Relaxed surfaces of RbCs2SbHf3Ge3O16 (Pc)

Miller indices refer to the conventional cell with roughly a = 8.2 Å, b = 11.3 Å, c = 11.5 Å, beta = 88.3°. A slab's termination, or an adsorbate's site, needn't be the most stable one. Unless it was free, the lattice is the bulk crystal's, which may come from another functional.

A (100) slab (8 Cs, 12 Ge, 12 Hf, 64 O, 4 Rb and 4 Sb atoms), relaxed in r2SCAN with the first 48 atoms held:
104
Lattice="11.4324 0 0 0 11.6582 0 0 0 30.8992" pbc="T T F"
O 5.866 1.719 12.319
O 11.375 1.869 12.281
O 5.609 4.542 12.34
O 5.566 7.548 12.319
O 0.057 7.698 12.281
O 5.823 10.371 12.34
O 2.892 1.661 12.415
O 0.198 4.684 12.374
O 8.606 4.79 12.426
O 8.541 7.49 12.415
O 11.234 10.514 12.374
O 2.826 10.619 12.426
Rb 8.489 0.086 13.318
Ge 5.73 3.117 13.348
Ge 0.1 3.232 13.348
Rb 2.943 5.915 13.318
Ge 5.702 8.946 13.348
Ge 11.332 9.062 13.348
O 4.188 0.329 14.315
O 1.529 0.392 14.312
O 7.245 6.158 14.315
O 9.904 6.221 14.312
Sb 2.89 1.858 14.417
O 7.101 3.133 14.431
O 4.31 3.214 14.401
O 1.549 3.294 14.367
Sb 8.543 7.687 14.417
O 4.332 8.962 14.431
O 7.122 9.043 14.401
O 9.884 9.124 14.367
O 10.19 3.231 14.462
Hf 8.608 4.458 14.516
O 1.243 9.06 14.462
Hf 2.825 10.287 14.516
O 2.877 1.884 16.383
O 8.556 7.713 16.383
O 8.595 4.733 16.527
O 2.837 10.563 16.527
Ge 2.856 0.422 17.38
Cs 5.716 3.321 17.421
Cs 0.065 3.382 17.422
Ge 8.577 6.251 17.38
Cs 5.717 9.15 17.421
Cs 11.367 9.211 17.422
O 1.402 0.535 18.346
O 4.315 0.496 18.342
O 7.117 6.325 18.342
O 10.03 6.364 18.346
O 2.875 1.791 8.253
O 8.599 4.575 8.262
O 8.558 7.62 8.253
O 2.833 10.405 8.262
Ge 2.854 0.271 9.076
Ge 8.578 6.1 9.076
Cs 5.702 3.138 9.296
Cs 0.006 3.189 9.296
Cs 5.73 8.967 9.296
Cs 11.426 9.018 9.296
O 1.403 0.296 10.147
O 4.31 0.261 10.142
O 7.122 6.09 10.142
O 10.029 6.125 10.147
Hf 4.495 0.221 12.104
Hf 1.206 0.287 12.11
Hf 6.938 6.05 12.104
Hf 10.226 6.116 12.11
Hf 4.539 0.417 20.311
Hf 1.15 0.575 20.319
Hf 6.893 6.246 20.311
Hf 10.282 6.405 20.319
O 0.015 2.192 20.483
O 5.709 4.652 20.536
O 8.652 4.937 20.543
O 11.417 8.021 20.483
O 5.724 10.481 20.536
O 2.78 10.766 20.543
O 5.915 1.835 20.579
O 0.225 4.987 20.615
O 5.517 7.665 20.579
O 11.208 10.817 20.615
O 2.933 1.804 20.657
O 8.5 7.633 20.657
Ge 5.812 3.257 21.588
Ge 0.171 3.531 21.588
Ge 5.62 9.086 21.588
Ge 11.262 9.361 21.588
Rb 8.348 0.292 21.922
Rb 3.084 6.121 21.922
O 4.179 0.386 22.539
O 1.526 0.538 22.523
O 1.659 3.569 22.525
Hf 8.656 4.626 22.456
O 7.254 6.215 22.539
O 9.906 6.367 22.523
O 9.773 9.398 22.525
Hf 2.776 10.455 22.456
Sb 2.929 2.037 22.636
O 7.238 3.234 22.593
O 4.393 3.382 22.617
Sb 8.504 7.866 22.636
O 4.194 9.063 22.593
O 7.039 9.212 22.617
O 10.247 3.471 22.678
O 1.186 9.3 22.678

A (011) slab (8 Cs, 12 Ge, 12 Hf, 64 O, 4 Rb and 4 Sb atoms), relaxed in r2SCAN with the first 47 atoms held:
104
Lattice="8.1966 0 0 -0.3268 16.3251 0 0 0 30.8911" pbc="T T F"
O 3.519 2.685 12.286
O 1.378 4.831 12.274
O 5.215 8.742 12.34
O 3.356 10.876 12.316
O 5.382 0.552 12.367
O 1.346 0.662 12.437
O 7.617 2.555 12.398
O 1.184 8.87 12.392
O 7.454 10.762 12.443
O 1.249 13.024 12.443
O 7.227 14.782 12.378
Ge 4.414 1.632 13.344
Cs 4.372 5.727 13.335
Ge 0.295 5.781 13.262
Ge 4.251 9.798 13.348
Ge 0.135 13.941 13.424
Cs 4.212 13.891 13.424
O 7.683 0.673 14.335
O 1.348 2.569 14.291
O 1.351 6.727 14.323
O 7.519 8.789 14.287
O 1.183 10.686 14.335
Sb 1.492 0.572 14.432
O 3.459 0.583 14.403
O 5.378 2.62 14.42
O 7.524 4.828 14.366
Sb 1.329 8.69 14.387
O 3.295 8.72 14.376
O 5.219 10.754 14.446
Hf 7.375 2.826 14.483
Hf 7.219 10.951 14.54
O 7.399 12.954 14.53
O 1.155 14.931 14.482
O 1.514 0.598 16.396
O 1.319 8.603 16.351
O 7.588 2.713 16.501
O 7.39 10.703 16.541
Rb 0.344 5.735 17.211
Rb 0.181 14.017 17.333
Ge 0.459 1.641 17.362
Cs 4.536 1.566 17.415
Ge 0.299 9.641 17.362
Cs 4.376 9.64 17.411
O 7.688 0.519 18.293
O 1.542 2.611 18.331
O 7.562 8.517 18.327
O 1.413 10.604 18.298
O 7.798 2.09 7.868
O 1.362 8.902 8.316
O 7.3 11.005 8.291
O 1.694 0.123 8.604
Ge 0.529 1.307 9.092
Ge 0.222 9.954 9.077
Cs 4.338 10.012 9.225
Cs 4.427 1.354 9.295
Rb 0.672 6.402 9.541
Rb 0.168 13.871 9.5
O 1.38 2.52 10.114
O 7.421 8.868 10.138
O 7.547 0.478 10.171
O 1.209 10.998 10.17
Hf 7.385 0.471 12.129
Hf 1.491 2.812 12.058
Hf 7.213 8.703 12.089
Hf 1.337 11.033 12.129
O 7.44 6.676 12.208
Hf 7.521 0.325 20.261
Hf 1.706 2.75 20.303
Hf 7.357 8.424 20.301
Hf 1.537 10.856 20.256
O 7.411 14.677 20.403
O 5.548 0.471 20.524
O 7.724 2.502 20.539
O 3.678 2.576 20.519
O 7.554 10.611 20.485
O 3.508 10.705 20.489
O 1.331 12.832 20.451
O 1.453 0.613 20.594
O 1.531 4.706 20.624
O 7.536 6.468 20.58
O 5.382 8.601 20.554
O 1.283 8.729 20.641
Ge 0.276 13.788 21.466
Ge 4.578 1.5 21.557
Ge 0.442 5.626 21.637
Ge 4.408 9.656 21.555
Cs 4.334 13.768 21.849
Cs 4.496 5.617 21.955
Hf 7.331 10.863 22.393
O 3.613 0.395 22.525
O 7.765 0.554 22.479
O 1.429 2.453 22.522
Hf 7.508 2.67 22.457
O 7.592 8.76 22.518
O 1.252 10.663 22.479
O 7.453 12.842 22.519
O 1.36 14.749 22.463
Sb 1.628 0.405 22.566
O 5.535 2.497 22.622
O 1.49 6.627 22.632
Sb 1.452 8.611 22.619
O 3.44 8.587 22.561
O 5.36 10.694 22.586
O 7.656 4.634 22.686

A (011) slab (8 Cs, 12 Ge, 12 Hf, 64 O, 4 Rb and 4 Sb atoms), relaxed in r2SCAN with the first 47 atoms held:
104
Lattice="8.1966 0 0 -0.3268 16.3251 0 0 0 30.8911" pbc="T T F"
O 3.519 2.685 12.286
O 1.378 4.831 12.274
O 5.215 8.742 12.34
O 3.356 10.876 12.316
O 5.382 0.552 12.367
O 1.346 0.662 12.437
O 7.617 2.555 12.398
O 1.184 8.87 12.392
O 7.454 10.762 12.443
O 1.249 13.024 12.443
O 7.227 14.782 12.378
Ge 4.414 1.632 13.344
Cs 4.372 5.727 13.335
Ge 0.295 5.781 13.262
Ge 4.251 9.798 13.348
Ge 0.135 13.941 13.424
Cs 4.212 13.891 13.424
O 7.683 0.673 14.335
O 1.348 2.569 14.291
O 1.351 6.727 14.323
O 7.519 8.789 14.287
O 1.183 10.686 14.335
Sb 1.492 0.572 14.432
O 3.459 0.583 14.403
O 5.378 2.62 14.42
O 7.524 4.828 14.366
Sb 1.329 8.69 14.387
O 3.295 8.72 14.376
O 5.219 10.754 14.446
Hf 7.375 2.826 14.483
Hf 7.219 10.951 14.54
O 7.399 12.954 14.53
O 1.155 14.931 14.482
O 1.514 0.598 16.396
O 1.319 8.603 16.351
O 7.588 2.713 16.501
O 7.39 10.703 16.541
Rb 0.344 5.735 17.211
Rb 0.181 14.017 17.333
Ge 0.459 1.641 17.362
Cs 4.536 1.566 17.415
Ge 0.299 9.641 17.362
Cs 4.376 9.64 17.411
O 7.688 0.519 18.293
O 1.542 2.611 18.331
O 7.562 8.517 18.327
O 1.413 10.604 18.298
O 7.754 2.124 7.905
O 1.365 8.88 8.334
O 7.315 10.99 8.283
O 1.686 0.146 8.592
Ge 0.52 1.323 9.092
Ge 0.228 9.941 9.089
Cs 4.432 1.371 9.295
Cs 4.336 9.998 9.264
Rb 0.188 13.888 9.526
Rb 0.658 6.376 9.557
O 1.379 2.531 10.112
O 7.416 8.863 10.14
O 7.55 0.475 10.171
O 1.213 10.994 10.171
Hf 7.385 0.469 12.13
Hf 1.491 2.814 12.058
Hf 7.213 8.703 12.098
Hf 1.337 11.031 12.138
O 7.439 6.672 12.206
Hf 7.488 0.296 20.236
Hf 1.716 2.767 20.278
Hf 7.393 8.432 20.334
Hf 1.544 10.826 20.288
O 1.487 0.571 20.424
O 7.543 10.637 20.441
O 3.525 10.718 20.424
O 7.463 14.69 20.402
O 5.401 8.615 20.492
O 1.369 12.858 20.469
O 5.529 0.423 20.576
O 7.77 2.441 20.596
O 3.676 2.532 20.597
O 1.524 4.679 20.595
O 7.524 6.439 20.595
O 1.279 8.755 20.747
Ge 4.423 9.668 21.503
Ge 0.271 13.736 21.483
Ge 4.586 1.459 21.619
Ge 0.476 5.65 21.633
Cs 4.307 13.56 21.866
Cs 4.522 5.831 21.953
Sb 1.658 0.333 22.323
O 1.215 10.775 22.433
Hf 7.325 10.851 22.356
O 7.889 0.457 22.49
Hf 7.562 2.624 22.517
O 3.482 8.599 22.498
O 7.504 8.806 22.477
O 5.329 10.77 22.516
O 7.4 12.884 22.535
O 1.344 14.756 22.524
O 3.57 0.372 22.601
O 1.497 2.288 22.569
O 1.532 6.602 22.604
O 5.608 2.355 22.702
O 7.752 4.552 22.671
Sb 1.475 8.647 22.814
